Relaxed crystal structures

Sc4AlP5 (I4/m), relaxed in r2SCAN:
{"group": "I4/m", "cell": {"a": 8.331, "c": 5.294}, "sites": [["Al", "2a", 0, 0, 0], ["Sc", "8h", 0.1996, 0.4037, 0], ["P", "2b", 0, 0, 0.5], ["P", "8h", 0.2907, 0.0975, 0]]}

Sc4Ru3Al (Im-3m), relaxed in r2SCAN:
{"group": "Im-3m", "cell": {"a": 6.474}, "sites": [["Sc", "8c", 0.25, 0.25, 0.25], ["Al", "2a", 0, 0, 0], ["Ru", "6b", 0, 0.5, 0.5]]}

Sc2TcAl (Fm-3m), relaxed in r2SCAN:
{"group": "Fm-3m", "cell": {"a": 6.602}, "sites": [["Sc", "8c", 0.25, 0.25, 0.25], ["Al", "4a", 0, 0, 0], ["Tc", "4b", 0.5, 0.5, 0.5]]}

Sc2ReAl (Fm-3m), relaxed in r2SCAN:
{"group": "Fm-3m", "cell": {"a": 6.597}, "sites": [["Sc", "8c", 0.25, 0.25, 0.25], ["Al", "4a", 0, 0, 0], ["Re", "4b", 0.5, 0.5, 0.5]]}

Sc4Tc2AlSi (P4/mmm), relaxed in r2SCAN:
{"group": "P4/mmm", "cell": {"a": 4.622, "c": 6.533}, "sites": [["Sc", "4i", 0, 0.5, 0.254], ["Al", "1a", 0, 0, 0], ["Si", "1d", 0.5, 0.5, 0.5], ["Tc", "1c", 0.5, 0.5, 0], ["Tc", "1b", 0, 0, 0.5]]}

Sc4Ru2ZnAl (P4/mmm), relaxed in r2SCAN:
{"group": "P4/mmm", "cell": {"a": 4.614, "c": 6.551}, "sites": [["Sc", "4i", 0, 0.5, 0.2531], ["Al", "1a", 0, 0, 0], ["Zn", "1d", 0.5, 0.5, 0.5], ["Ru", "1c", 0.5, 0.5, 0], ["Ru", "1b", 0, 0, 0.5]]}

Sc3HfTc2Al2 (Pn-3m), relaxed in r2SCAN:
{"group": "Pn-3m", "origin": 2, "cell": {"a": 6.593}, "sites": [["Hf", "2a", 0.25, 0.25, 0.25], ["Sc", "6d", 0.25, 0.75, 0.75], ["Al", "4b", 0, 0, 0], ["Tc", "4c", 0.5, 0.5, 0.5]]}

Sc4Hf2Tc3Al3 (P-3m1), relaxed in r2SCAN:
{"group": "P-3m1", "cell": {"a": 4.665, "c": 11.414}, "sites": [["Hf", "2c", 0, 0, 0.2507], ["Sc", "2d", "1/3", "2/3", 0.0841], ["Sc", "2d", "1/3", "2/3", 0.5838], ["Al", "1a", 0, 0, 0], ["Al", "2d", "1/3", "2/3", 0.3345], ["Tc", "1b", 0, 0, 0.5], ["Tc", "2d", "1/3", "2/3", 0.8305]]}

Sc2RuAl (P4/mmm), relaxed in SCAN:
{"group": "P4/mmm", "cell": {"a": 3.282, "c": 6.597}, "sites": [["Sc", "2g", 0, 0, 0.2266], ["Ru", "1c", 0.5, 0.5, 0], ["Al", "1d", 0.5, 0.5, 0.5]]}

Sc4Zr2Tc3Al3 (P-3m1), relaxed in r2SCAN:
{"group": "P-3m1", "cell": {"a": 4.685, "c": 11.456}, "sites": [["Zr", "2c", 0, 0, 0.2512], ["Sc", "2d", "1/3", "2/3", 0.0836], ["Sc", "2d", "1/3", "2/3", 0.5832], ["Al", "1a", 0, 0, 0], ["Al", "2d", "1/3", "2/3", 0.3353], ["Tc", "1b", 0, 0, 0.5], ["Tc", "2d", "1/3", "2/3", 0.8308]]}

Sc4Hf2Tc3Al3 (P4/mmm), relaxed in r2SCAN:
{"group": "P4/mmm", "cell": {"a": 3.289, "c": 20.164}, "sites": [["Tc", "1a", 0, 0, 0], ["Hf", "2h", 0.5, 0.5, 0.08], ["Tc", "2g", 0, 0, 0.1606], ["Sc", "2h", 0.5, 0.5, 0.2341], ["Al", "2g", 0, 0, 0.3211], ["Sc", "2h", 0.5, 0.5, 0.4112], ["Al", "1b", 0, 0, 0.5]]}
